Relaxed structures: RaSr2F6

Films of RaSr2F6 with (100) faces were cut to different thicknesses. Each has the bulk's composition, and bare surfaces. Indices refer to the conventional cell of the ordered crystal (I4/mmm). On the cubic axes of the simpler crystal in which Sr and Ra aren't told apart, (100) is of the type {110}. The in-plane lattice was held at the bulk's, and all atoms relaxed.

RaSr2F6 (I4/mmm), relaxed in PBEsol:
{"group": "I4/mmm", "cell": {"a": 4.183, "c": 18.064}, "sites": [["F", "4d", 0, 0.5, 0.25], ["F", "8g", 0, 0.5, 0.0934], ["Ra", "2a", 0, 0, 0], ["Sr", "4e", 0, 0, 0.3279]]}

RaSr2F6 (I4/mmm), relaxed in r2SCAN+rVV10:
{"group": "I4/mmm", "cell": {"a": 4.185, "c": 18.146}, "sites": [["F", "4d", 0, 0.5, 0.25], ["F", "8g", 0, 0.5, 0.094], ["Ra", "2a", 0, 0, 0], ["Sr", "4e", 0, 0, 0.3276]]}

The (100) surface of RaSr2F6 (I4/mmm), 4.2 Å film, relaxed in HSE06:
18
Lattice="18.2393 0 0 0 4.2252 0 0 0 15.0915" pbc="T T F"
F 7.522 0 6.068
F 10.717 0 6.068
Ra 9.12 2.113 6.158
F 4.291 0 6.569
F 13.948 0 6.569
F 1.633 0 6.918
F 16.606 0 6.918
Sr 2.983 2.113 7.071
Sr 15.257 2.113 7.071
Sr 6.137 0 8.02
Sr 12.102 0 8.02
F 7.487 2.113 8.174
F 10.753 2.113 8.174
F 4.828 2.113 8.522
F 13.411 2.113 8.522
Ra 0 0 8.933
F 1.598 2.113 9.023
F 16.642 2.113 9.023

The (100) surface of RaSr2F6 (I4/mmm), 4.2 Å film, relaxed in PBEsol:
18
Lattice="18.0639 0 0 0 4.1832 0 0 0 15.0915" pbc="T T F"
F 7.441 0 6.073
F 10.623 0 6.073
Ra 9.032 2.092 6.163
F 4.247 0 6.573
F 13.817 0 6.573
F 1.608 0 6.922
F 16.456 0 6.922
Sr 2.951 2.092 7.074
Sr 15.112 2.092 7.074
Sr 6.08 0 8.017
Sr 11.983 0 8.017
F 7.424 2.092 8.169
F 10.64 2.092 8.169
F 4.785 2.092 8.518
F 13.279 2.092 8.518
Ra 0 0 8.928
F 1.591 2.092 9.018
F 16.473 2.092 9.018

The (100) surface of RaSr2F6 (I4/mmm), 4.2 Å film, relaxed in r2SCAN:
18
Lattice="18.2185 0 0 0 4.2074 0 0 0 15.0915" pbc="T T F"
F 7.497 0 6.07
F 10.722 0 6.07
Ra 9.109 2.104 6.144
F 4.284 0 6.571
F 13.935 0 6.571
F 1.625 0 6.918
F 16.594 0 6.918
Sr 2.978 2.104 7.059
Sr 15.24 2.104 7.059
Sr 6.131 0 8.032
Sr 12.088 0 8.032
F 7.485 2.104 8.173
F 10.734 2.104 8.173
F 4.826 2.104 8.52
F 13.393 2.104 8.52
Ra 0 0 8.948
F 1.613 2.104 9.022
F 16.606 2.104 9.022

The (100) surface of RaSr2F6 (I4/mmm), 4.2 Å film, relaxed in r2SCAN+rVV10:
18
Lattice="18.1453 0 0 0 4.1846 0 0 0 15.0915" pbc="T T F"
F 7.456 0 6.071
F 10.69 0 6.071
Ra 9.073 2.092 6.142
F 4.27 0 6.568
F 13.875 0 6.568
F 1.612 0 6.913
F 16.534 0 6.913
Sr 2.968 2.092 7.052
Sr 15.178 2.092 7.052
Sr 6.105 0 8.04
Sr 12.04 0 8.04
F 7.461 2.092 8.179
F 10.684 2.092 8.179
F 4.803 2.092 8.524
F 13.343 2.092 8.524
Ra 0 0 8.949
F 1.617 2.092 9.02
F 16.528 2.092 9.02

The (100) surface of RaSr2F6 (I4/mmm), 6.3 Å film, relaxed in HSE06:
27
Lattice="18.2393 0 0 0 4.2252 0 0 0 17.1829" pbc="T T F"
F 1.792 0 6.473
F 7.567 0 6.548
F 10.672 0 6.548
F 16.448 0 6.473
Ra 9.12 2.113 6.453
F 4.497 0 6.62
F 13.743 0 6.62
Sr 3.17 2.113 6.668
Sr 15.069 2.113 6.668
Ra 0 0 8.591
Sr 6.08 0 8.591
Sr 12.159 0 8.591
F 1.724 2.113 8.591
F 4.629 2.113 8.591
F 7.541 2.113 8.591
F 10.698 2.113 8.591
F 13.61 2.113 8.591
F 16.515 2.113 8.591
Sr 3.17 2.113 10.515
Sr 15.069 2.113 10.515
F 4.497 0 10.563
F 7.567 0 10.635
F 10.672 0 10.635
F 13.743 0 10.563
F 1.792 0 10.71
F 16.448 0 10.71
Ra 9.12 2.113 10.73

The (100) surface of RaSr2F6 (I4/mmm), 6.3 Å film, relaxed in PBEsol:
27
Lattice="18.0639 0 0 0 4.1832 0 0 0 17.1829" pbc="T T F"
F 1.771 0 6.494
F 16.293 0 6.494
Ra 9.032 2.092 6.47
F 4.456 0 6.636
F 7.484 0 6.566
F 10.58 0 6.566
F 13.608 0 6.636
Sr 3.139 2.092 6.683
Sr 14.925 2.092 6.683
Ra 0 0 8.591
Sr 6.02 0 8.591
Sr 12.044 0 8.591
F 1.708 2.092 8.591
F 4.587 2.092 8.591
F 7.471 2.092 8.591
F 10.593 2.092 8.591
F 13.477 2.092 8.591
F 16.356 2.092 8.591
F 4.456 0 10.547
F 13.608 0 10.547
Sr 3.139 2.092 10.5
Sr 14.925 2.092 10.5
F 7.484 0 10.617
F 10.58 0 10.617
F 1.771 0 10.689
F 16.293 0 10.689
Ra 9.032 2.092 10.713

The (100) surface of RaSr2F6 (I4/mmm), 6.3 Å film, relaxed in r2SCAN:
27
Lattice="18.2185 0 0 0 4.2074 0 0 0 17.1829" pbc="T T F"
Ra 9.109 2.104 6.448
F 1.794 0 6.48
F 16.424 0 6.48
F 4.498 0 6.626
F 7.543 0 6.555
F 10.676 0 6.555
F 13.72 0 6.626
Sr 3.174 2.104 6.667
Sr 15.044 2.104 6.667
Ra 0 0 8.591
Sr 6.073 0 8.591
Sr 12.145 0 8.591
F 1.733 2.104 8.591
F 4.632 2.104 8.591
F 7.534 2.104 8.591
F 10.684 2.104 8.591
F 13.587 2.104 8.591
F 16.485 2.104 8.591
Sr 3.174 2.104 10.516
Sr 15.044 2.104 10.516
F 4.498 0 10.557
F 7.543 0 10.628
F 10.676 0 10.628
F 13.72 0 10.557
F 1.794 0 10.703
F 16.424 0 10.703
Ra 9.109 2.104 10.735

The (100) surface of RaSr2F6 (I4/mmm), 6.3 Å film, relaxed in r2SCAN+rVV10:
27
Lattice="18.1453 0 0 0 4.1846 0 0 0 17.1829" pbc="T T F"
Ra 9.073 2.092 6.45
F 1.783 0 6.483
F 16.362 0 6.483
F 4.485 0 6.628
F 7.504 0 6.558
F 10.641 0 6.558
F 13.661 0 6.628
Sr 3.162 2.092 6.668
Sr 14.984 2.092 6.668
Ra 0 0 8.591
Sr 6.049 0 8.591
Sr 12.097 0 8.591
F 1.73 2.092 8.591
F 4.614 2.092 8.591
F 7.507 2.092 8.591
F 10.638 2.092 8.591
F 13.531 2.092 8.591
F 16.415 2.092 8.591
Sr 3.162 2.092 10.515
Sr 14.984 2.092 10.515
F 4.485 0 10.555
F 7.504 0 10.625
F 10.641 0 10.625
F 13.661 0 10.555
F 1.783 0 10.7
F 16.362 0 10.7
Ra 9.073 2.092 10.733

The (100) surface of RaSr2F6 (I4/mmm), 8.4 Å film, relaxed in HSE06:
36
Lattice="18.2393 0 0 0 4.2252 0 0 0 19.2744" pbc="T T F"
F 1.856 0 6.341
F 16.383 0 6.341
F 4.538 0 6.634
F 7.564 0 6.591
F 10.675 0 6.591
F 13.701 0 6.634
Ra 9.12 2.113 6.567
Sr 3.224 2.113 6.69
Sr 15.015 2.113 6.69
Ra 0 0 8.3
F 1.701 2.113 8.529
F 16.538 2.113 8.529
Sr 6.058 0 8.562
Sr 12.181 0 8.562
F 4.616 2.113 8.65
F 13.624 2.113 8.65
F 7.517 2.113 8.673
F 10.723 2.113 8.673
F 1.603 0 10.601
F 4.504 0 10.625
F 13.735 0 10.625
F 16.636 0 10.601
F 7.418 0 10.746
F 10.821 0 10.746
Sr 3.061 2.113 10.713
Sr 15.178 2.113 10.713
Ra 9.12 2.113 10.975
Sr 5.896 0 12.585
Sr 12.344 0 12.585
F 4.582 2.113 12.64
F 13.658 2.113 12.64
Ra 0 0 12.708
F 1.556 2.113 12.683
F 16.683 2.113 12.683
F 7.263 2.113 12.933
F 10.976 2.113 12.933

The (100) surface of RaSr2F6 (I4/mmm), 8.4 Å film, relaxed in PBEsol:
36
Lattice="18.0639 0 0 0 4.1832 0 0 0 19.2744" pbc="T T F"
F 1.83 0 6.384
F 16.234 0 6.384
F 7.48 0 6.602
F 10.584 0 6.602
Ra 9.032 2.092 6.578
F 4.491 0 6.652
F 13.573 0 6.652
Sr 3.185 2.092 6.719
Sr 14.879 2.092 6.719
Ra 0 0 8.329
Sr 5.999 0 8.559
Sr 12.065 0 8.559
F 1.686 2.092 8.556
F 16.378 2.092 8.556
F 4.574 2.092 8.659
F 7.445 2.092 8.667
F 10.619 2.092 8.667
F 13.49 2.092 8.659
F 1.587 0 10.608
F 4.458 0 10.616
F 13.605 0 10.616
F 16.477 0 10.608
F 7.346 0 10.719
F 10.717 0 10.719
Sr 3.033 2.092 10.716
Sr 15.031 2.092 10.716
Ra 9.032 2.092 10.945
Sr 5.847 0 12.555
Sr 12.217 0 12.555
F 4.541 2.092 12.622
F 13.523 2.092 12.622
Ra 0 0 12.696
F 1.552 2.092 12.672
F 16.512 2.092 12.672
F 7.202 2.092 12.891
F 10.862 2.092 12.891

The (100) surface of RaSr2F6 (I4/mmm), 8.4 Å film, relaxed in r2SCAN:
36
Lattice="18.2185 0 0 0 4.2074 0 0 0 19.2744" pbc="T T F"
F 1.86 0 6.351
F 16.358 0 6.351
F 4.536 0 6.638
F 7.539 0 6.599
F 10.68 0 6.599
F 13.683 0 6.638
Ra 9.109 2.104 6.56
Sr 3.224 2.104 6.69
Sr 14.994 2.104 6.69
Ra 0 0 8.311
F 1.71 2.104 8.538
F 16.509 2.104 8.538
Sr 6.048 0 8.569
Sr 12.171 0 8.569
F 4.614 2.104 8.653
F 7.505 2.104 8.672
F 10.714 2.104 8.672
F 13.604 2.104 8.653
F 1.605 0 10.602
F 4.495 0 10.621
F 13.723 0 10.621
F 16.614 0 10.602
F 7.399 0 10.737
F 10.819 0 10.737
Sr 3.062 2.104 10.706
Sr 15.157 2.104 10.706
Ra 9.109 2.104 10.964
Sr 5.885 0 12.585
Sr 12.334 0 12.585
F 4.573 2.104 12.636
F 13.645 2.104 12.636
Ra 0 0 12.714
F 1.571 2.104 12.675
F 16.648 2.104 12.675
F 7.249 2.104 12.923
F 10.969 2.104 12.923

The (100) surface of RaSr2F6 (I4/mmm), 8.4 Å film, relaxed in r2SCAN+rVV10:
36
Lattice="18.1453 0 0 0 4.1846 0 0 0 19.2744" pbc="T T F"
F 1.849 0 6.36
F 16.297 0 6.36
F 4.521 0 6.643
F 7.499 0 6.602
F 10.647 0 6.602
F 13.624 0 6.643
Ra 9.073 2.092 6.563
Sr 3.211 2.092 6.694
Sr 14.935 2.092 6.694
Ra 0 0 8.322
F 1.708 2.092 8.546
F 16.437 2.092 8.546
Sr 6.023 0 8.573
Sr 12.123 0 8.573
F 4.596 2.092 8.658
F 7.477 2.092 8.673
F 10.669 2.092 8.673
F 13.55 2.092 8.658
F 1.596 0 10.601
F 4.477 0 10.617
F 13.668 0 10.617
F 16.549 0 10.601
F 7.365 0 10.729
F 10.781 0 10.729
Sr 3.05 2.092 10.701
Sr 15.095 2.092 10.701
Ra 9.073 2.092 10.952
Sr 5.862 0 12.58
Sr 12.283 0 12.58
F 4.552 2.092 12.632
F 13.594 2.092 12.632
Ra 0 0 12.712
F 1.574 2.092 12.672
F 16.571 2.092 12.672
F 7.224 2.092 12.914
F 10.921 2.092 12.914
